Relaxed structures: Fm-3m LiF(100) on Fm-3m NaCl(100)

2 cells of LiF(100) on 1 of NaCl(100), with [010] along [011]; the film is strained by −1.0% and −1.0% in the plane and +0.9% along its normal. The learned potential PET-MAD placed the film on the substrate, for up to three pairs of terminations. DFT then relaxed up to 6 Å on each side of the interface, with the rest of the substrate held and the rest of the film rigid, and the same atoms of each slab alone.

The interface (7 Cl, 18 F, 18 Li and 7 Na atoms), relaxed in r2SCAN+rVV10:
50
Lattice="3.9255 0 0 0 3.9255 0 0 0 50.4" pbc="T T F"
Cl 1.966 1.96 7.37
Na 0.003 3.925 7.476
Na 1.974 1.968 10.183
Cl 0.003 3.925 10.215
Na 0 0 12.982
Cl 1.963 1.963 12.982
Cl 0 0 15.758
Na 1.963 1.963 15.758
Na 0 0 18.533
Cl 1.963 1.963 18.533
Cl 3.914 0.016 21.313
Na 1.951 1.978 21.311
Na 3.903 0.03 24.094
Cl 1.943 1.99 24.085
F 3.883 0.056 26.749
Li 1.921 0.059 26.977
Li 3.881 2.019 26.977
F 1.919 2.021 27.096
F 1.919 0.058 28.989
Li 3.882 0.058 29.003
Li 1.919 2.021 28.988
F 3.881 2.021 28.989
Li 1.918 0.059 30.994
F 3.881 0.059 30.992
F 1.918 2.022 30.999
Li 3.881 2.022 30.994
F 1.918 0.059 32.999
Li 3.881 0.059 32.999
Li 1.918 2.022 32.999
F 3.881 2.022 32.999
Li 1.918 0.059 35.001
F 3.881 0.059 35.001
F 1.918 2.022 35.001
Li 3.881 2.022 35.001
F 1.918 0.059 37.003
Li 3.881 0.059 37.003
Li 1.918 2.022 37.003
F 3.881 2.022 37.003
Li 1.918 0.059 39.004
F 3.881 0.059 39.004
F 1.918 2.022 39.004
Li 3.881 2.022 39.004
F 1.92 0.059 41.008
Li 3.885 0.06 41.018
Li 1.922 2.022 41.018
F 3.883 2.022 41.008
Li 1.921 0.057 42.965
F 3.884 0.06 43.047
F 1.921 2.022 43.047
Li 3.884 2.02 42.965

The strained slab of Fm-3m LiF(100) alone (18 F and 18 Li atoms), relaxed in r2SCAN+rVV10:
36
Lattice="3.9255 0 0 0 3.9255 0 0 0 30.24" pbc="T T F"
Li 1.916 0.061 7.147
F 3.879 0.062 7.088
F 1.916 2.025 7.088
Li 3.879 2.024 7.147
F 1.916 0.062 9.116
Li 3.878 0.061 9.103
Li 1.915 2.024 9.103
F 3.878 2.025 9.116
Li 1.914 0.062 11.116
F 3.878 0.063 11.114
F 1.915 2.025 11.114
Li 3.877 2.025 11.116
F 1.914 0.064 13.12
Li 3.877 0.064 13.12
Li 1.914 2.026 13.12
F 3.877 2.026 13.12
Li 1.914 0.064 15.121
F 3.877 0.064 15.121
F 1.914 2.026 15.121
Li 3.877 2.026 15.121
F 1.914 0.064 17.123
Li 3.877 0.064 17.123
Li 1.914 2.026 17.123
F 3.877 2.026 17.123
Li 1.914 0.064 19.125
F 3.877 0.064 19.125
F 1.914 2.026 19.125
Li 3.877 2.026 19.125
F 1.916 0.064 21.129
Li 3.881 0.064 21.138
Li 1.918 2.027 21.138
F 3.879 2.026 21.129
Li 1.917 0.062 23.085
Li 3.88 2.025 23.085
F 3.879 0.064 23.168
F 1.917 2.027 23.168
